Relaxed structures: amorphous SiO2/HfO2 with an oxide layer of 50% Ta and 50% Tm

Each slab has the added oxide between SiO2 below and HfO2 above. Learned potentials melted, quenched and relaxed it. DFT then relaxed only its middle, for up to 12 steps.

A slab (Hf24O112Si24Ta4Tm4), relaxed in r2SCAN:
168
Lattice="10.5 0 0 0 10.5 0 0 0 29" pbc="T T F"
O 4.976 3.59 5.176
O 7.311 4.863 5.228
O 5.118 6.359 5.237
O 6.064 8.851 5.289
O 5.819 0.955 5.378
O 8.28 0.032 5.509
O 8.697 2.614 5.482
O 0.345 1.408 5.555
O 3.318 1.573 5.655
Si 5.746 4.946 5.693
Si 4.845 2.131 5.928
O 3.46 8.271 5.892
Si 6.719 10.214 5.913
Si 8.514 4.124 6.04
O 9.864 5.05 5.986
Si 5.002 7.804 5.966
Si 9.296 1.217 6.059
Si 1.825 1.175 6.233
O 1.703 10.051 6.238
O 1.164 7.209 6.444
Si 2.095 8.552 6.718
Si 0.31 5.913 7.018
O 5.679 4.941 7.325
O 5.481 2.404 7.439
O 1.847 2.175 7.521
O 7.958 3.794 7.537
O 5.318 7.782 7.566
O 6.62 9.999 7.551
O 9.252 0.925 7.688
O 1.253 4.799 7.75
Si 6.4 3.652 8.009
O 9.771 6.56 8.043
O 2.117 8.838 8.317
Si 1.799 3.466 8.499
Si 5.643 9.071 8.5
O 8.858 8.914 8.717
O 4.357 10.012 8.818
Si 9.048 0.017 8.996
O 3.147 3.935 9.282
Si 9.461 7.504 9.3
Si 2.889 9.719 9.457
O 0.78 2.868 9.626
O 6.327 3.6 9.639
O 2.363 0.704 9.844
O 10.381 0.255 9.896
O 7.836 0.545 9.913
O 6.146 8.482 9.876
O 8.211 6.839 10.094
O 0.272 7.66 10.239
Si 0.955 1.375 10.293
O 2.494 6.233 10.463
Si 3.207 4.816 10.643
O 2.661 8.802 10.779
Si 7.162 7.788 10.887
Si 1.679 7.525 11.041
Si 6.094 3.866 11.239
O 4.711 4.884 11.257
Si 7.682 0.132 11.487
O 8.091 8.997 11.569
O 6.075 0.202 11.76
O 2.342 4.028 11.831
O 0.929 1.767 11.863
O 7.458 4.469 11.873
O 5.447 2.74 12.229
O 6.474 7.187 12.189
O 10.102 4.109 12.296
Si 0.95 3.282 12.431
O 8.581 0.903 12.526
O 1.397 7.372 12.627
Si 8.714 4.825 12.913
O 9.043 6.426 12.983
Ta 5.536 0.714 13.524
Tm 3.898 3.601 13.489
Hf 7.748 7.841 13.619
O 1.564 3.155 13.946
O 3.869 1.621 14.123
O 6.943 9.678 14.076
Ta 0.723 8.226 14.24
O 9.475 8.933 14.266
O 1.734 9.7 14.332
O 8.41 4.374 14.397
O 4.538 9.748 14.405
O 6.666 1.698 14.521
Tm 8.548 0.601 14.651
O 4.592 5.006 14.849
O 9.839 2.224 15.176
O 6.828 7.197 15.249
Si 0.858 2.696 15.391
Hf 3.158 0.152 15.588
O 0.987 7.477 15.883
O 1.661 1.456 16.023
Tm 5.941 9.154 16.04
Ta 5.453 6.036 16.11
O 0.832 4.052 16.235
Tm 8.953 3.984 16.379
O 4.514 7.589 16.409
O 7.497 0.161 16.642
O 4.782 0.468 16.731
O 7.046 5.071 16.825
O 2.289 9.691 17.223
O 9.85 5.445 17.834
O 7.662 2.589 17.876
O 4.821 5.464 17.9
Hf 1.31 7.954 17.93
Ta 6.386 0.857 18.037
O 10.285 2.433 18.005
O 10.383 9.522 18.016
O 5.187 2.509 18.101
O 2.056 6.046 18.12
O 2.314 2.535 18.186
Hf 1.239 0.778 18.27
O 5.902 9.464 18.299
Hf 1.169 4.242 18.352
Hf 6.355 4.117 18.481
O 8.071 7.697 19.235
O 2.809 8.051 19.269
O 7.945 0.57 19.381
O 2.8 0.514 19.54
Hf 9.054 2.417 19.535
Hf 3.697 6.078 19.516
Hf 9.094 9.351 19.538
Hf 3.761 2.463 19.59
Hf 9.113 6.043 19.56
Hf 4.289 9.405 19.553
O 7.936 4.339 19.701
O 2.707 4.297 19.813
O 0.081 7.635 19.864
O 5.3 0.801 19.961
O 10.492 0.764 19.988
O 10.479 4.15 20.032
O 5.173 4.192 20.095
O 5.114 7.596 20.082
O 4.083 2.445 21.661
O 9.334 2.441 21.66
O 4.085 5.938 21.655
O 9.333 5.943 21.655
O 4.083 9.454 21.653
O 9.331 9.453 21.652
O 6.609 2.44 21.849
O 1.356 9.444 21.849
O 1.358 2.443 21.859
O 1.355 5.94 21.853
O 6.607 5.936 21.856
O 6.605 9.439 21.853
Hf 0.24 0.693 22.144
Hf 5.49 0.69 22.141
Hf 0.242 4.189 22.147
Hf 5.49 4.186 22.146
Hf 0.243 7.693 22.139
Hf 5.496 7.688 22.143
Hf 2.827 2.441 23.247
Hf 8.073 2.437 23.242
Hf 2.828 5.94 23.238
Hf 8.078 5.937 23.241
Hf 2.827 9.445 23.237
Hf 8.078 9.441 23.238
O 4.116 0.693 23.615
O 9.365 0.689 23.616
O 4.118 4.192 23.619
O 9.366 4.192 23.615
O 4.12 7.694 23.608
O 9.37 7.694 23.609
O 1.674 0.69 23.671
O 6.923 0.69 23.667
O 1.677 4.194 23.673
O 6.926 4.185 23.671
O 1.681 7.692 23.661
O 6.931 7.688 23.667

A slab (Hf24O112Si24Ta4Tm4), relaxed in r2SCAN:
168
Lattice="10.5 0 0 0 10.5 0 0 0 30" pbc="T T F"
O 4.485 0.013 5.047
O 4.401 7.62 5.109
O 4.502 2.638 5.593
Si 3.951 9.093 5.646
O 2.312 8.982 5.687
O 3.802 5.15 5.789
Si 5.057 1.201 6.044
O 6.688 1.162 6.209
O 2.048 3.235 6.421
Si 3.596 3.694 6.437
Si 4.222 6.594 6.39
O 0.42 6.954 6.824
Si 1.615 8.083 6.896
O 10.227 4.294 7.046
O 8.996 0.065 7.096
O 5.656 6.439 7.133
O 4.698 9.013 7.109
O 8.428 6.353 7.322
O 2.917 7.122 7.305
Si 7.608 0.792 7.525
Si 0.862 3.185 7.521
O 4.47 0.941 7.561
Si 9.959 5.845 7.563
O 0.477 1.61 7.704
O 0.916 9.347 7.697
Si 10.395 0.1 7.958
O 4.059 3.789 7.985
Si 6.963 6.134 8.025
O 6.933 4.547 8.315
Si 5.059 10.08 8.257
O 8.03 2.126 8.396
O 6.671 10.283 8.424
O 1.39 3.783 8.948
O 10.131 5.859 9.205
Si 7.259 3.256 9.286
O 6.917 7.006 9.394
O 9.969 0.021 9.48
Si 4.46 3.892 9.541
O 4.122 9.804 9.502
O 5.748 2.944 9.8
O 4.521 5.458 10.018
Si 1.829 2.86 10.285
O 1.873 1.277 10.557
O 3.33 3.323 10.557
O 8.18 3.346 10.643
Si 7.15 7.838 10.782
O 6.182 9.167 10.8
Ta 0.332 5.388 10.878
O 2.04 6.117 10.891
O 8.645 8.267 11.037
Si 4.589 9.269 10.953
O 3.943 7.82 11.145
Si 3.675 6.256 11.159
O 0.668 3.526 11.254
Tm 9.806 9.954 11.39
Si 2.328 0.337 11.856
O 3.894 10.367 11.935
O 1.291 9.658 11.969
Si 8.326 2.48 12.071
O 6.575 6.974 12.067
O 9.613 1.47 12.166
O 9.703 5.864 12.199
O 7.014 1.747 12.566
O 3.977 5.691 12.637
O 2.212 1.399 13.136
O 8.955 3.605 13.126
O 1.859 4.339 13.352
O 6.091 9.104 13.468
Tm 0.455 2.803 13.563
O 6.765 4.938 13.559
Si 6.602 7.616 13.579
Si 2.899 5.437 13.825
Ta 8.511 5.366 13.921
O 2.046 6.791 14.137
O 8.15 7.29 14.131
Tm 6.371 0.535 14.207
O 4.545 2.052 14.445
Si 3.017 1.568 14.599
O 8.356 10.032 14.688
O 10.265 5.519 14.881
O 5.821 7.046 14.961
Tm 5.686 3.857 15.057
O 3.769 5.079 15.18
Si 0.857 6.668 15.225
O 1.966 2.584 15.317
O 0.147 8.118 15.333
O 2.93 0.174 15.376
O 7.111 2.149 15.492
O 9.868 2.679 15.572
O 7.95 4.519 15.719
Ta 9.077 8.989 15.959
Si 8.352 2.97 16.087
O 5.624 9.865 16.23
O 3.776 8.011 16.538
O 1.565 6.139 16.617
Ta 5.677 7.977 16.594
Hf 0.925 3.335 16.908
O 7.668 8.172 17.032
Hf 3.726 10.085 17.064
O 9.608 10.354 17.082
O 5.178 4.064 17.179
Hf 3.639 5.582 17.228
O 8.348 2.702 17.724
O 10.179 4.703 17.728
O 2.577 3.964 17.829
O 5.443 6.553 17.943
O 10.042 7.747 18.047
O 4.082 1.423 18.07
O 0.697 1.8 18.12
O 2.332 10.003 18.531
Hf 0.771 6.39 18.618
Hf 9.164 0.907 18.727
O 2.78 6.759 18.74
O 4.861 9.051 18.678
O 7.531 10.151 18.813
Hf 5.133 3.085 18.924
Hf 8.766 4.286 19.141
O 7.895 6.241 19.196
Hf 8.5 8.272 19.214
Hf 2.369 1.499 19.276
O 6.758 4.132 19.714
Hf 2.998 8.47 19.839
O 4.333 4.783 19.896
O 6.226 1.64 20.009
Hf 6.005 6.064 19.961
O 9.662 9.912 20.015
O 9.346 2.502 20.099
O 10.271 5.336 20.078
Hf 5.925 10.096 20.062
O 1.612 3.263 20.266
O 1.166 7.901 20.39
O 3.977 2.354 20.639
O 6.764 8.236 20.603
O 1.467 0.658 20.823
O 3.963 10.182 20.882
O 9.233 7.552 21.108
O 3.823 7.522 21.416
Hf 3.039 4.024 21.544
Hf 0.318 2.313 21.587
Hf 10.397 9.237 21.84
Hf 5.715 2.235 21.983
Hf 10.493 5.891 21.992
O 6.398 6.001 21.952
O 6.541 0.208 22.081
O 1.996 5.579 22.226
Hf 2.9 0.487 22.461
O 10.09 3.912 22.507
Hf 7.762 7.531 22.542
O 10.048 0.744 22.604
O 2.147 2.416 22.633
O 4.782 4.039 22.735
O 7.569 2.619 22.799
O 1.614 9.543 22.765
O 0.528 7.453 23.012
Hf 2.619 7.611 23.016
O 8.825 5.952 23.249
O 8.704 9.21 23.16
O 4.616 1.23 23.285
Hf 8.338 0.868 23.719
O 3.736 9.344 23.717
Hf 5.656 9.795 23.698
Hf 5.423 5.753 23.758
Hf 8.462 3.995 23.933
O 6.221 7.823 23.869
O 3.669 6.484 24.26
O 6.808 4.754 24.732
O 9.06 2.34 24.838
O 6.896 0.176 24.889

A slab (Hf24O112Si24Ta4Tm4), relaxed in r2SCAN:
168
Lattice="10.5 0 0 0 10.5 0 0 0 29" pbc="T T F"
O 0.985 2.749 5.022
O 1.237 5.369 5.149
O 4.037 5.784 5.22
O 2.121 0.061 5.396
O 10.129 0.573 5.397
O 2.299 7.861 5.374
O 9.185 4.072 5.605
Si 1.067 1.28 5.731
Si 0.334 4.105 5.719
O 6.572 4.59 5.708
Si 2.515 6.272 5.697
O 8.583 8.67 5.702
O 7.373 2.01 5.784
O 6.233 7.219 5.768
Si 5.492 5.781 6.034
Si 7.741 3.559 6.236
O 6.373 9.893 6.241
Si 1.964 9.177 6.271
Si 9.562 9.841 6.31
Si 7.108 8.425 6.4
Si 7.122 0.737 6.799
O 0.416 9.106 6.821
O 8.574 0.166 7.326
O 1.441 1.63 7.3
O 0.587 4.054 7.32
O 2.531 6.176 7.315
O 5.068 5.57 7.594
O 2.905 9.26 7.597
O 7.752 3.458 7.891
O 3.155 3.699 7.865
Si 1.657 3.068 8.037
O 7.347 8.009 7.96
O 6.284 1.317 8.056
Si 3.575 5.255 8.149
Si 7.073 2.428 8.977
O 5.037 8.347 9.018
Si 3.545 8.961 9.006
Si 6.633 8.354 9.383
O 1.213 3.033 9.587
O 3.547 5.563 9.733
O 2.544 7.944 9.793
O 3.587 10.371 9.764
O 8.106 1.61 9.906
O 6.106 3.281 9.964
O 7.039 9.731 10.123
O 7.027 7.149 10.376
Si 3.103 6.756 10.722
Si 8.157 0.231 10.807
O 9.604 10.054 10.917
O 1.571 0.946 11.109
Si 1.049 2.505 11.094
Si 3.045 0.292 11.194
Si 6.357 3.933 11.428
O 7.797 4.786 11.522
O 4.122 1.348 11.737
O 5.524 5.344 11.67
O 1.976 6.131 11.736
Si 6.943 6.204 11.654
O 4.155 7.445 11.761
O 10.225 2.401 11.937
O 2.17 3.373 11.978
O 2.804 9.591 12.242
O 7.94 0.669 12.391
O 6.045 2.941 12.636
Tm 10.268 0.394 12.692
O 7.326 7.053 12.989
Si 3.728 8.463 12.958
Ta 2.065 4.883 13.115
Ta 3.858 2.148 13.428
O 3.874 4.09 13.74
O 0.335 4.816 13.755
O 4.969 9.007 13.764
O 2.297 1.464 13.911
O 2.632 7.72 13.937
Tm 7.238 1.891 14.018
O 5.077 1.291 14.572
Si 7.308 6.905 14.599
O 9.562 10.048 14.59
O 8.997 2.969 14.749
O 2.437 5.481 14.971
O 8.553 5.959 15.063
O 5.899 6.307 15.092
Ta 9.722 4.464 15.384
O 7.466 8.365 15.415
O 6.537 3.41 15.604
Tm 5.346 9.939 15.569
O 7.334 0.393 15.731
Hf 5.04 4.611 15.662
Si 8.48 9.733 15.683
Ta 2.275 7.384 15.766
O 0.867 3.58 16.126
O 0.82 8.5 16.07
O 3.387 3.524 16.29
O 3.629 8.664 16.286
Si 2.132 4.703 16.483
O 0.904 6.019 16.677
O 3.443 6.048 16.964
O 8.898 9.371 17.282
O 9.182 4.202 17.354
Tm 7.259 2.85 17.643
O 5.413 4.199 17.728
O 5.374 1.562 17.844
O 5.742 9.35 17.764
O 9.182 1.646 17.87
O 8.965 6.857 17.929
Hf 0.143 7.997 17.876
O 2.057 1.632 18.005
O 5.788 6.817 17.991
Hf 0.293 2.887 18.129
O 2.047 4.239 18.128
Hf 4.112 7.99 18.137
Hf 3.808 2.905 18.279
O 2.092 7.628 18.301
Hf 7.36 8.072 18.257
O 0.339 9.643 19.088
O 3.733 9.63 19.302
Hf 5.618 0.284 19.359
Hf 9.068 0.35 19.364
O 7.378 4.285 19.377
Hf 5.644 5.367 19.435
Hf 9.054 5.406 19.385
Hf 2.05 0.284 19.462
Hf 2.119 5.764 19.452
O 0.144 4.228 19.61
O 7.476 9.54 19.596
O 3.877 4.32 19.747
O 7.299 1.536 19.783
O 0.291 6.796 19.826
O 0.309 1.561 19.904
O 3.837 1.561 19.923
O 3.905 6.826 19.889
O 7.36 6.83 19.929
O 2.076 0.425 21.534
O 5.585 0.429 21.531
O 9.087 0.428 21.527
O 2.074 5.677 21.535
O 5.584 5.682 21.531
O 9.081 5.681 21.538
O 2.079 2.949 21.733
O 5.582 2.953 21.724
O 9.08 2.956 21.725
O 2.089 8.202 21.73
O 5.589 8.205 21.722
O 9.092 8.203 21.73
Hf 0.328 1.835 22.017
Hf 3.832 1.838 22.019
Hf 7.333 1.837 22.012
Hf 0.338 7.086 22.024
Hf 3.838 7.089 22.017
Hf 7.338 7.088 22.018
Hf 2.08 4.421 23.119
Hf 5.583 4.422 23.113
Hf 9.081 4.421 23.119
Hf 2.09 9.671 23.119
Hf 5.591 9.671 23.114
Hf 9.091 9.674 23.114
O 0.333 0.46 23.488
O 3.835 0.462 23.487
O 7.342 0.462 23.482
O 0.326 3.269 23.545
O 3.834 3.273 23.544
O 7.33 3.272 23.541
O 0.332 5.71 23.495
O 3.831 5.712 23.485
O 7.329 5.714 23.491
O 3.844 8.521 23.545
O 7.338 8.521 23.543
O 0.343 8.518 23.551

A slab (Hf24O112Si24Ta4Tm4), relaxed in r2SCAN:
168
Lattice="10.5 0 0 0 10.5 0 0 0 29" pbc="T T F"
O 5.09 1.649 5.02
O 2.459 2.173 5.035
O 3.092 10.142 5.002
O 7.808 2.2 5.285
O 2.63 7.328 5.309
Si 3.602 1.123 5.505
O 6.095 4.151 5.546
O 10.441 2.784 5.6
Si 6.279 2.517 5.736
O 2.141 4.635 5.693
O 9.418 0.23 5.763
O 0.182 6.115 5.755
Si 1.507 3.139 5.932
Si 3.26 8.761 5.852
Si 9.194 1.832 6.061
Si 1.749 6.162 6.085
O 4.846 8.746 6.076
O 8.343 5.433 6.192
O 9.32 8.074 6.319
Si 6.777 5.261 6.537
O 6.265 6.781 6.492
O 7.219 9.412 6.615
Si 9.443 6.507 6.691
Si 8.832 9.543 6.716
Si 6.088 8.315 6.982
O 3.617 1.126 7.136
O 6.202 2.205 7.335
O 2.619 8.9 7.33
O 1.699 2.822 7.527
O 8.988 1.961 7.686
O 1.749 6.509 7.693
O 6.53 4.688 8.036
Si 3.077 2.262 8.163
O 9.324 9.931 8.214
O 4.138 3.494 8.263
O 9.465 6.393 8.323
Si 5.746 3.326 8.413
Si 2.61 7.685 8.405
O 5.972 8.357 8.615
O 3.969 6.852 8.718
Si 9.18 0.904 8.898
O 1.335 7.915 9.501
O 2.94 1.526 9.589
Si 10.414 6.997 9.643
Si 5.212 7.34 9.636
O 7.793 0.965 9.675
O 10.356 1.238 9.948
O 6.116 3.073 9.945
O 6.061 6.075 10.117
O 5.353 0.384 10.195
O 0.285 5.73 10.576
O 9.372 7.885 10.594
Si 3.97 1.073 10.731
Si 6.863 0.43 10.834
O 8.368 4.797 10.804
O 4.551 8.02 10.933
Si 7.009 5.496 11.287
O 7.426 9.484 11.296
Si 10.44 1.752 11.504
Si 5.846 2.896 11.53
O 0.011 3.367 11.537
O 3.355 10.295 11.522
Si 9.842 4.838 11.579
O 4.305 2.375 11.663
Si 8.315 8.198 11.775
O 6.726 1.597 12.002
O 7.355 6.861 12.133
O 1.313 1.155 12.193
O 6.184 4.357 12.179
Si 4.194 8.977 12.165
O 9.294 1.204 12.467
O 9.566 5.442 13.04
O 5.464 9.47 12.953
O 2.928 8.584 13.116
O 8.732 8.547 13.301
Ta 2.09 10.341 13.356
O 3.41 0.789 14.175
Hf 7.066 9.7 14.218
Tm 9.849 1.308 14.49
Tm 8.495 6.547 14.549
O 0.748 10.199 14.549
O 0.058 3.209 15.124
O 8.163 0.45 15.184
O 6.902 8.012 15.2
O 5.446 2.412 15.599
O 5.619 10.087 15.596
O 4.708 6.537 15.752
Ta 4.227 1.068 15.933
O 7.294 5.504 16.044
O 2 5.402 16.098
Tm 5.434 4.478 16.212
O 9.772 6.004 16.222
Ta 0.441 4.516 16.343
Ta 5.114 8.232 16.337
O 2.8 2.232 16.354
O 3.453 9.422 16.367
O 9.345 3.968 17.8
O 6.399 8.267 17.822
O 4.204 0.837 17.933
O 4.103 4.19 17.941
Hf 8.201 5.772 17.891
O 6.74 4.01 18.043
O 4.057 7.683 18.027
O 9.307 0.704 18.075
O 1.365 3.997 18.079
O 8.951 7.732 18.1
O 1.427 7.819 18.14
O 1.638 0.658 18.218
O 6.819 0.742 18.206
Tm 2.734 5.968 18.187
Hf 2.823 2.427 18.386
Hf 2.748 9.399 18.354
Hf 8.081 2.359 18.51
Hf 8.082 9.533 18.474
Hf 0.212 0.657 19.642
Hf 5.398 4.258 19.622
O 9.519 5.817 19.572
Hf 0.072 7.644 19.593
Hf 5.409 7.668 19.634
Hf 5.42 0.722 19.653
Hf 0.142 4.159 19.706
O 6.835 6.057 19.691
O 4.299 2.472 19.849
O 4.268 9.499 19.761
O 9.503 2.442 19.931
O 4.301 5.948 19.867
O 9.527 9.442 19.891
O 1.562 2.45 20.09
O 6.837 2.464 20.125
O 1.487 5.89 20.052
O 1.529 9.442 20.116
O 6.834 9.413 20.105
O 0.424 0.7 21.743
O 0.419 4.195 21.743
O 0.421 7.697 21.745
O 5.674 0.695 21.755
O 5.669 4.189 21.756
O 5.671 7.685 21.756
O 2.953 0.694 21.939
O 8.202 0.692 21.948
O 2.949 4.199 21.941
O 2.951 7.697 21.941
O 8.196 4.19 21.956
O 8.199 7.692 21.951
Hf 1.836 2.446 22.222
Hf 7.085 2.44 22.243
Hf 1.835 5.947 22.224
Hf 7.085 5.941 22.243
Hf 1.836 9.447 22.224
Hf 7.088 9.442 22.238
Hf 4.419 0.693 23.335
Hf 9.677 0.693 23.334
Hf 4.418 4.194 23.337
Hf 9.677 4.191 23.335
Hf 4.418 7.693 23.337
Hf 9.675 7.693 23.334
O 0.472 2.446 23.7
O 5.715 2.44 23.715
O 0.471 5.944 23.701
O 5.716 5.938 23.715
O 0.47 9.448 23.699
O 5.714 9.442 23.706
O 3.272 2.445 23.751
O 8.53 2.44 23.768
O 3.272 5.947 23.756
O 8.531 5.944 23.765
O 3.272 9.445 23.759
O 8.529 9.444 23.765

A slab (Hf24O112Si24Ta4Tm4), relaxed in r2SCAN:
168
Lattice="10.5 0 0 0 10.5 0 0 0 30" pbc="T T F"
O 4.387 8.602 5.457
O 2.157 7.042 5.598
O 7.006 9.18 5.623
O 1.742 9.541 5.676
O 4.971 0.527 5.868
O 9.665 8.575 5.885
Si 2.89 8.423 6.033
Si 5.517 9.542 6.174
O 5.868 2.868 6.312
O 2.182 4.626 6.337
O 10.315 5.756 6.277
O 10.125 0.453 6.405
O 7.888 6.806 6.381
O 8.047 4.34 6.482
Si 8.16 8.385 6.456
Si 0.329 9.527 6.495
O 3.144 2.26 6.62
Si 1.388 6 6.575
Si 4.702 1.822 6.779
O 0.4 2.81 6.796
Si 8.85 5.644 6.946
Si 1.938 3.24 7.1
Si 7.188 3.207 7.204
Si 9.874 1.693 7.377
O 8.286 2.009 7.359
O 3.113 8.473 7.65
O 5.635 9.435 7.787
O 0.643 9.047 8.033
O 1.496 6.551 8.106
O 8.072 8.752 8.05
O 4.987 1.571 8.371
O 8.966 5.626 8.569
Si 1.843 8.073 8.574
O 1.97 3.516 8.685
O 6.578 3.609 8.674
O 10.328 1.296 8.862
Si 6.776 9.222 8.914
O 7.29 0.132 9.479
Si 5.509 2.609 9.524
O 9.622 3.613 10.113
Si 9.346 5.224 10.064
O 6.312 8.232 10.072
O 2.298 8.401 10.079
Si 2.406 3.303 10.228
Si 10.159 2.091 10.288
O 4.077 3.078 10.262
O 0.182 6.083 10.47
O 6.325 2.008 10.824
O 1.238 2.256 10.8
Si 7.393 0.75 10.95
O 8.098 5.602 10.995
O 2.346 4.664 11.115
O 8.961 1.276 11.153
Si 1.267 5.774 11.646
Si 2.815 8.444 11.628
Si 6.066 8.539 11.651
O 4.443 8.466 11.836
O 6.785 10.037 11.922
O 2.107 7.067 12.186
O 5.958 4.786 12.367
Si 7.232 5.76 12.359
O 2.314 9.791 12.371
O 6.777 7.352 12.496
O 3.343 1.815 12.793
O 0.369 5.09 12.764
Hf 4.65 3.383 13.081
Si 2.488 0.588 13.373
O 9.508 3.025 13.628
O 8.305 5.438 13.564
O 0.976 1.073 13.755
Si 9.715 4.643 13.794
O 5.915 2.254 14.004
O 3.933 4.367 14.519
Ta 9.886 1.479 14.714
O 3.178 0.021 14.77
O 8.007 0.876 14.877
O 10.392 4.989 15.2
Si 6.854 2.011 15.277
O 10.095 10.101 15.49
O 7.622 3.327 15.758
O 10.232 2.372 16.252
O 5.027 9.066 16.282
O 6.098 1.211 16.499
Ta 3.361 9.825 16.51
Tm 3.7 4.812 16.564
O 1.922 8.489 16.686
Tm 7.027 9.721 16.844
O 1.653 0.433 17.041
Hf 0.049 4.303 17.007
Tm 6.967 4.783 17.075
O 5.366 6.338 17.131
Ta 0.266 9.562 17.111
O 5.184 3.551 17.217
O 1.953 3.828 17.206
O 8.931 5.553 17.348
O 8.936 8.584 17.333
O 3.957 0.469 17.999
Hf 5.432 1.923 18.418
O 10.17 0.357 18.565
O 7.305 0.583 18.64
Tm 1.865 1.938 18.599
O 6.49 8.612 18.631
O 0.479 5.816 18.654
O 3.48 5.787 18.708
O 10.384 3.125 18.824
O 7.276 3.287 18.809
Hf 9.106 6.98 18.771
Ta 5.29 7.036 18.896
O 3.683 8.347 18.909
O 0.392 8.358 18.868
O 7.128 6.17 18.977
O 3.723 2.796 19.134
Hf 8.806 1.845 19.306
Hf 2.002 7.072 19.344
O 1.91 0.323 20.129
O 5.336 0.506 20.265
Hf 7.035 9.741 20.321
Hf 3.653 4.349 20.382
Hf 0.22 4.506 20.415
Hf 7.141 4.617 20.434
O 9.044 5.678 20.436
O 5.269 5.766 20.395
Hf 0.094 9.78 20.383
Hf 3.707 9.847 20.354
O 8.814 8.443 20.542
O 8.878 0.489 20.756
O 1.813 3.17 20.79
O 1.92 5.696 20.764
O 8.844 3.188 20.878
O 5.493 3.33 20.869
O 1.893 8.416 20.889
O 5.397 8.451 20.86
O 0.134 4.348 22.489
O 3.634 4.349 22.491
O 7.136 4.345 22.49
O 0.142 9.599 22.485
O 3.641 9.594 22.486
O 7.136 9.598 22.488
O 0.135 1.823 22.683
O 3.637 1.821 22.677
O 7.133 1.82 22.681
O 0.131 7.071 22.684
O 3.635 7.069 22.687
O 7.139 7.067 22.678
Hf 1.886 2.938 22.969
Hf 5.384 2.94 22.971
Hf 8.883 2.938 22.972
Hf 1.884 8.185 22.969
Hf 5.388 8.186 22.97
Hf 8.885 8.188 22.969
Hf 3.638 0.35 24.068
Hf 0.137 0.35 24.07
Hf 7.134 0.352 24.072
Hf 0.13 5.6 24.075
Hf 3.632 5.599 24.076
Hf 7.135 5.601 24.073
O 1.883 4.304 24.445
O 5.382 4.308 24.446
O 8.883 4.308 24.445
O 1.889 9.554 24.441
O 5.389 9.557 24.443
O 8.889 9.561 24.437
O 1.889 1.496 24.493
O 5.383 1.501 24.499
O 8.883 1.5 24.499
O 1.879 6.746 24.499
O 5.388 6.749 24.497
O 8.881 6.752 24.504
